Relaxed crystal structures

Y3SnTe2 (C2/c), relaxed in r2SCAN+rVV10:
{"group": "C2/c", "cell": {"a": 7.577, "b": 13.089, "c": 7.563, "beta": 109.57}, "sites": [["Y", "4c", 0.25, 0.25, 0], ["Y", "8f", 0.2351, 0.0787, 0.4974], ["Sn", "4e", 0, 0.9127, 0.25], ["Te", "4e", 0, 0.2542, 0.25], ["Te", "4e", 0, 0.5823, 0.25]]}

Ba2SnTe3 (C2/c), relaxed in r2SCAN+rVV10:
{"group": "C2/c", "cell": {"a": 15.257, "b": 6.917, "c": 9.625, "beta": 108.39}, "sites": [["Ba", "8f", 0.1691, 0.0009, 0.0845], ["Sn", "4e", 0, 0.474, 0.25], ["Te", "4e", 0, 0.0443, 0.25], ["Te", "8f", 0.155, 0.4994, 0.5776]]}

Ba2SnTe3 (Pnma), relaxed in r2SCAN+rVV10:
{"group": "Pnma", "cell": {"a": 9.412, "b": 5.064, "c": 19.776}, "sites": [["Ba", "4c", 0.459, 0.25, 0.7114], ["Ba", "4c", 0.2589, 0.25, 0.4704], ["Sn", "4c", 0.4051, 0.25, 0.1462], ["Te", "4c", 0.2566, 0.25, 0.2872], ["Te", "4c", 0.1184, 0.25, 0.08], ["Te", "4c", 0.9786, 0.25, 0.5878]]}

Li2SrSnTe4 (I-42m), relaxed in r2SCAN+rVV10:
{"group": "I-42m", "cell": {"a": 7.64, "c": 8.672}, "sites": [["Li", "4d", 0, 0.5, 0.25], ["Sr", "2a", 0, 0, 0], ["Sn", "2b", 0, 0, 0.5], ["Te", "8i", 0.2095, 0.2095, 0.3209]]}

Li2SrSnTe4 (I-42m), relaxed in r2SCANh:
{"group": "I-42m", "cell": {"a": 7.65, "c": 8.81}, "sites": [["Li", "4d", 0, 0.5, 0.25], ["Sr", "2a", 0, 0, 0], ["Sn", "2b", 0, 0, 0.5], ["Te", "8i", 0.2082, 0.2082, 0.3228]]}

Sn2As2Te5 (P-3m1), relaxed in r2SCAN+rVV10:
{"group": "P-3m1", "cell": {"a": 4.239, "c": 17.031}, "sites": [["Sn", "2d", "1/3", "2/3", 0.1148], ["As", "2c", 0, 0, 0.3325], ["Te", "1a", 0, 0, 0], ["Te", "2d", "1/3", "2/3", 0.419], ["Te", "2d", "1/3", "2/3", 0.7739]]}

Ag3SnTe3 (R-3), relaxed in r2SCAN+rVV10:
{"group": "R-3", "cell": {"a": 7.584, "c": 22.692}, "sites": [["Ag", "18f", 0.0074, 0.3622, 0.3652], ["Sn", "6c", 0, 0, 0.167], ["Te", "18f", 0.0015, 0.6811, 0.4265]]}

Ag3SnTe3 (P21/c), relaxed in r2SCAN+rVV10:
{"group": "P2_1/n", "cell": {"a": 8.568, "b": 7.645, "c": 13.064, "beta": 89.25}, "sites": [["Ag", "4e", 0.4085, 0.1401, 0.1836], ["Ag", "4e", 0.4326, 0.6607, 0.9707], ["Ag", "4e", 0.4029, 0.1824, 0.8543], ["Sn", "4e", 0.1645, -0.0015, -0.0058], ["Te", "4e", 0.2374, 0.3539, 0.0244], ["Te", "4e", 0.2702, 0.8003, 0.159], ["Te", "4e", 0.2634, 0.8335, 0.8131]]}
